Relaxed structures: P63/mmc Mg(0001) on P63/mmc Ti2AlC(0001)

12 cells of Mg(0001) on 13 of Ti2AlC(0001), with [1-100] along [7-5-20]; the film is strained by +1.1% and +1.1% in the plane and −0.4% along its normal. The learned potential PET-MAD placed the film on the substrate, for up to three pairs of terminations. DFT then relaxed up to 6 Å on each side of the interface, with the rest of the substrate held and the rest of the film rigid, and the same atoms of each slab alone.

The interface (Al26C26Mg60Ti52), relaxed in r2SCAN+rVV10:
164
Lattice="-3.052 10.5724 0 -7.63 -7.9293 0 0 0 38.4" pbc="T T F"
Al -7.624 -6.169 7.091
Al -6.098 -3.526 7.091
Al -7.624 -0.883 7.091
Al -4.572 -0.883 7.091
Al -1.52 -0.883 7.091
Al -9.15 1.76 7.091
Al -6.098 1.76 7.091
Al -3.046 1.76 7.091
Al -7.624 4.403 7.091
Al -4.572 4.403 7.091
Al -1.52 4.403 7.091
Al -6.098 7.046 7.091
Al -3.046 7.046 7.091
Ti -7.629 -4.406 9.324
Ti -4.577 -4.406 9.324
Ti -9.155 -1.762 9.324
Ti -6.103 -1.763 9.324
Ti -3.051 -1.762 9.324
Ti -7.629 0.881 9.324
Ti -4.577 0.881 9.324
Ti -1.525 0.881 9.324
Ti -9.155 3.524 9.324
Ti -6.103 3.524 9.324
Ti -3.051 3.524 9.324
Ti -4.577 6.167 9.324
Ti -3.051 8.81 9.324
C -6.103 -5.287 10.487
C -7.629 -2.644 10.487
C -4.577 -2.644 10.487
C -9.155 -0.001 10.487
C -6.103 -0.001 10.487
C -3.051 -0.001 10.487
C -7.629 2.642 10.487
C -4.577 2.642 10.487
C -1.525 2.642 10.487
C -6.103 5.285 10.487
C -3.051 5.285 10.487
C -4.577 7.929 10.487
C -3.051 10.572 10.487
Ti -7.629 -6.168 11.633
Ti -6.103 -3.525 11.633
Ti -7.629 -0.882 11.633
Ti -4.577 -0.881 11.633
Ti -1.525 -0.881 11.633
Ti -9.155 1.762 11.633
Ti -6.103 1.762 11.633
Ti -3.051 1.762 11.633
Ti -7.629 4.405 11.633
Ti -4.577 4.405 11.633
Ti -1.525 4.405 11.633
Ti -6.103 7.048 11.633
Ti -3.051 7.048 11.633
Al -7.63 -4.405 13.882
Al -4.578 -4.405 13.882
Al -9.156 -1.762 13.882
Al -6.104 -1.762 13.882
Al -3.052 -1.762 13.882
Al -7.63 0.881 13.882
Al -4.578 0.881 13.882
Al -1.526 0.881 13.882
Al -9.156 3.524 13.882
Al -6.104 3.524 13.882
Al -3.052 3.524 13.882
Al -4.578 6.167 13.882
Al -3.052 8.81 13.882
Ti -7.636 -6.163 16.142
Ti -6.122 -3.524 16.143
Ti -7.643 -0.865 16.141
Ti -4.586 -0.893 16.142
Ti -1.529 -0.89 16.147
Ti -9.154 1.779 16.144
Ti -6.09 1.768 16.144
Ti -3.049 1.756 16.145
Ti -7.625 4.415 16.147
Ti -1.544 4.414 16.146
Ti -4.574 4.409 16.156
Ti -6.113 7.042 16.156
Ti -3.061 7.061 16.154
C -7.626 -7.921 17.296
C -6.122 -5.278 17.296
C -4.611 -2.656 17.308
C -7.664 -2.632 17.295
C -9.157 0.036 17.306
C -6.105 0 17.3
C -3.048 -0.027 17.299
C -4.557 2.629 17.312
C -1.534 2.636 17.298
C -7.615 2.666 17.299
C -6.106 5.286 17.321
C -3.057 5.297 17.318
C -4.586 7.93 17.318
Ti -7.671 -4.394 18.415
Ti -4.604 -4.424 18.433
Ti -6.162 -1.768 18.399
Ti -3.089 -1.81 18.427
Ti -9.182 -1.702 18.422
Ti -4.548 0.835 18.405
Ti -7.602 0.932 18.4
Ti -1.522 0.855 18.419
Ti -6.056 3.521 18.428
Ti -3.038 3.527 18.436
Ti -9.142 3.55 18.418
Ti -4.583 6.172 18.445
Ti -3.06 8.838 18.433
Mg -6.292 -4.815 20.992
Mg -8.606 -2.802 21.028
Mg -2.448 -0.708 21.026
Mg -1.878 2.281 20.995
Mg -10.245 2.582 20.993
Mg -7.348 3.573 21.025
Mg -4.239 4.476 21.019
Mg -6.27 6.743 21.017
Mg -3.318 7.378 21.016
Mg -5.33 -1.62 21.103
Mg -8.012 0.191 21.099
Mg -5.099 1.562 21.092
Mg -7.653 -6.153 23.551
Mg -6.854 -3.053 23.585
Mg -3.761 -2.158 23.631
Mg -9.204 -0.92 23.632
Mg -6.13 0.032 23.63
Mg -3.089 0.917 23.588
Mg -8.426 2.21 23.588
Mg -5.405 3.158 23.636
Mg -2.345 3.964 23.596
Mg -7.634 5.344 23.592
Mg -4.593 6.191 23.62
Mg -3.807 9.248 23.593
Mg -6.382 -4.821 26.157
Mg -8.671 -2.618 26.157
Mg -5.619 -1.737 26.157
Mg -2.567 -0.856 26.157
Mg -7.908 0.465 26.157
Mg -4.856 1.346 26.157
Mg -1.804 2.227 26.157
Mg -10.197 2.668 26.157
Mg -7.145 3.549 26.157
Mg -4.093 4.43 26.157
Mg -6.382 6.632 26.157
Mg -3.33 7.513 26.157
Mg -7.652 -6.142 28.741
Mg -6.888 -3.059 28.741
Mg -3.837 -2.178 28.741
Mg -9.178 -0.856 28.741
Mg -6.125 0.025 28.741
Mg -3.074 0.906 28.741
Mg -8.415 2.227 28.741
Mg -5.362 3.108 28.741
Mg -2.311 3.989 28.741
Mg -7.652 5.311 28.741
Mg -4.599 6.192 28.741
Mg -3.836 9.276 28.741
Mg -6.381 -4.821 31.344
Mg -8.67 -2.618 31.344
Mg -5.618 -1.737 31.344
Mg -2.566 -0.856 31.344
Mg -7.907 0.465 31.344
Mg -4.855 1.346 31.344
Mg -1.803 2.227 31.344
Mg -10.196 2.668 31.344
Mg -7.144 3.549 31.344
Mg -4.092 4.43 31.344
Mg -6.381 6.633 31.344
Mg -3.329 7.514 31.344

The strained slab of P63/mmc Mg(0001) alone (Mg60), relaxed in r2SCAN+rVV10:
60
Lattice="-3.052 10.5724 0 -7.63 -7.9293 0 0 0 24" pbc="T T F"
Mg -6.393 -4.818 6.815
Mg -8.684 -2.616 6.817
Mg -5.63 -1.736 6.818
Mg -2.579 -0.853 6.817
Mg -7.922 0.469 6.818
Mg -4.868 1.353 6.817
Mg -1.816 2.233 6.815
Mg -10.21 2.672 6.815
Mg -7.157 3.554 6.817
Mg -4.105 4.435 6.817
Mg -6.393 6.636 6.817
Mg -3.342 7.518 6.816
Mg -7.663 -6.137 9.419
Mg -6.902 -3.054 9.419
Mg -3.848 -2.172 9.419
Mg -9.188 -0.851 9.419
Mg -6.137 0.031 9.42
Mg -3.084 0.91 9.418
Mg -8.425 2.235 9.419
Mg -5.375 3.114 9.419
Mg -2.324 3.994 9.419
Mg -7.663 5.319 9.419
Mg -4.611 6.198 9.421
Mg -3.846 9.28 9.419
Mg -6.392 -4.816 11.999
Mg -8.681 -2.613 11.999
Mg -5.629 -1.732 11.999
Mg -2.577 -0.851 11.999
Mg -7.918 0.471 11.999
Mg -4.866 1.352 11.999
Mg -1.814 2.233 11.999
Mg -10.207 2.673 11.999
Mg -7.155 3.554 11.999
Mg -4.103 4.435 11.999
Mg -6.392 6.638 11.999
Mg -3.34 7.519 11.999
Mg -7.662 -6.137 14.583
Mg -6.899 -3.053 14.583
Mg -3.847 -2.172 14.583
Mg -9.188 -0.851 14.583
Mg -6.136 0.03 14.583
Mg -3.084 0.911 14.583
Mg -8.425 2.233 14.583
Mg -5.373 3.114 14.583
Mg -2.321 3.995 14.583
Mg -7.662 5.316 14.583
Mg -4.61 6.197 14.583
Mg -3.847 9.281 14.583
Mg -6.391 -4.815 17.185
Mg -8.68 -2.613 17.185
Mg -5.628 -1.732 17.185
Mg -2.576 -0.851 17.185
Mg -7.917 0.471 17.185
Mg -4.865 1.352 17.185
Mg -1.813 2.233 17.185
Mg -10.206 2.673 17.185
Mg -7.154 3.554 17.185
Mg -4.102 4.436 17.185
Mg -6.391 6.638 17.185
Mg -3.339 7.519 17.185

The interface (Al26C26Mg60Ti52), relaxed in r2SCAN+rVV10:
164
Lattice="-3.052 10.5724 0 -7.63 -7.9293 0 0 0 38.4" pbc="T T F"
Ti -7.629 -6.17 7.168
Ti -6.103 -3.527 7.168
Ti -7.629 -0.884 7.168
Ti -4.577 -0.884 7.168
Ti -1.525 -0.883 7.168
Ti -9.155 1.76 7.168
Ti -6.103 1.76 7.168
Ti -3.051 1.76 7.168
Ti -7.629 4.403 7.168
Ti -4.577 4.403 7.168
Ti -1.525 4.403 7.168
Ti -6.103 7.046 7.168
Ti -3.051 7.046 7.168
C -6.102 -5.289 8.318
C -7.628 -2.646 8.318
C -4.576 -2.646 8.318
C -9.154 -0.003 8.318
C -6.102 -0.003 8.318
C -3.05 -0.003 8.318
C -10.68 2.64 8.318
C -7.628 2.64 8.318
C -4.576 2.64 8.318
C -1.524 2.64 8.318
C -6.102 5.283 8.318
C -3.05 5.283 8.318
C -4.576 7.926 8.318
Ti -7.627 -4.408 9.466
Ti -4.575 -4.408 9.466
Ti -9.153 -1.765 9.466
Ti -6.101 -1.765 9.466
Ti -3.049 -1.765 9.466
Ti -7.627 0.878 9.466
Ti -4.575 0.878 9.466
Ti -1.523 0.878 9.466
Ti -9.153 3.522 9.466
Ti -6.101 3.522 9.466
Ti -3.049 3.522 9.466
Ti -4.575 6.165 9.466
Ti -3.049 8.808 9.466
Al -7.63 -6.167 11.725
Al -6.104 -3.524 11.725
Al -7.63 -0.881 11.725
Al -4.578 -0.881 11.725
Al -1.526 -0.881 11.725
Al -9.156 1.762 11.725
Al -6.104 1.762 11.725
Al -3.052 1.762 11.725
Al -7.63 4.405 11.725
Al -4.578 4.405 11.725
Al -1.526 4.405 11.725
Al -6.104 7.048 11.725
Al -3.052 7.048 11.725
Ti -7.633 -4.411 14.003
Ti -4.582 -4.403 13.999
Ti -9.162 -1.772 13.998
Ti -6.115 -1.764 14.002
Ti -3.057 -1.762 13.991
Ti -7.633 0.875 14.001
Ti -4.58 0.873 14
Ti -1.522 0.875 13.999
Ti -9.149 3.525 14.001
Ti -6.104 3.521 13.999
Ti -3.053 3.509 13.999
Ti -4.583 6.16 13.989
Ti -3.049 8.806 13.99
C -6.1 -5.281 15.15
C -4.59 -2.636 15.141
C -9.162 -0.006 15.144
C -3.047 -0.007 15.145
C -10.668 2.642 15.139
C -4.574 2.632 15.149
C -1.521 2.629 15.15
C -6.106 5.291 15.143
C -3.057 5.271 15.137
C -4.58 7.928 15.126
C -7.643 -2.649 15.151
C -6.115 -0.007 15.152
C -7.626 2.649 15.15
Ti -7.611 -6.17 16.296
Ti -6.116 -3.513 16.3
Ti -7.656 -0.89 16.302
Ti -4.582 -0.877 16.291
Ti -1.502 -0.89 16.274
Ti -3.04 1.741 16.299
Ti -9.144 1.759 16.288
Ti -6.104 1.758 16.285
Ti -7.619 4.424 16.3
Ti -4.583 4.399 16.284
Ti -1.539 4.384 16.296
Ti -3.071 7.031 16.27
Ti -6.108 7.072 16.273
Al -7.65 -4.425 18.546
Al -4.613 -4.177 18.541
Al -6.13 -1.707 18.54
Al -2.958 -1.576 18.508
Al -7.551 0.814 18.538
Al -1.314 0.801 18.534
Al -4.577 0.944 18.542
Al -9.068 3.497 18.541
Al -6.166 3.479 18.533
Al -3.153 3.454 18.547
Al -1.74 5.993 18.535
Al -4.777 6.159 18.496
Al -2.904 8.648 18.495
Mg -7.316 -6.217 20.936
Mg -6.316 -3.268 20.934
Mg -8.563 -0.762 20.93
Mg -5.636 -0.13 20.946
Mg -2.775 0.847 20.917
Mg -1.714 4.041 20.935
Mg -7.093 5.01 20.903
Mg -3.352 -2.61 21.001
Mg -8.017 2.184 20.952
Mg -4.799 3.024 20.95
Mg -3.844 6.188 21.042
Mg -3.628 9.334 21.031
Mg -7.654 -4.47 23.542
Mg -6.859 -1.408 23.511
Mg -3.835 -0.541 23.502
Mg -9.216 0.821 23.515
Mg -6.133 1.685 23.499
Mg -3.076 2.624 23.515
Mg -8.455 3.876 23.521
Mg -5.364 4.785 23.514
Mg -4.611 -3.654 23.554
Mg -0.835 0.408 23.556
Mg -2.263 5.687 23.559
Mg -4.614 7.859 23.565
Mg -7.156 -6.233 26.084
Mg -6.393 -3.149 26.084
Mg -3.341 -2.268 26.084
Mg -8.682 -0.947 26.084
Mg -5.63 -0.066 26.084
Mg -2.578 0.815 26.084
Mg -7.919 2.137 26.084
Mg -4.867 3.018 26.084
Mg -1.815 3.899 26.084
Mg -7.156 5.22 26.084
Mg -4.104 6.102 26.084
Mg -3.341 9.185 26.084
Mg -7.663 -4.471 28.668
Mg -4.611 -3.59 28.668
Mg -6.9 -1.387 28.668
Mg -3.848 -0.506 28.668
Mg -0.796 0.375 28.668
Mg -9.189 0.815 28.668
Mg -6.137 1.696 28.668
Mg -3.085 2.578 28.668
Mg -8.426 3.899 28.668
Mg -5.374 4.78 28.668
Mg -2.322 5.661 28.668
Mg -4.611 7.864 28.668
Mg -7.155 -6.233 31.27
Mg -6.392 -3.149 31.27
Mg -3.34 -2.268 31.27
Mg -8.681 -0.947 31.27
Mg -5.629 -0.065 31.27
Mg -2.577 0.816 31.27
Mg -7.918 2.137 31.27
Mg -4.866 3.018 31.27
Mg -1.814 3.899 31.27
Mg -7.155 5.221 31.27
Mg -4.103 6.102 31.27
Mg -3.34 9.185 31.27
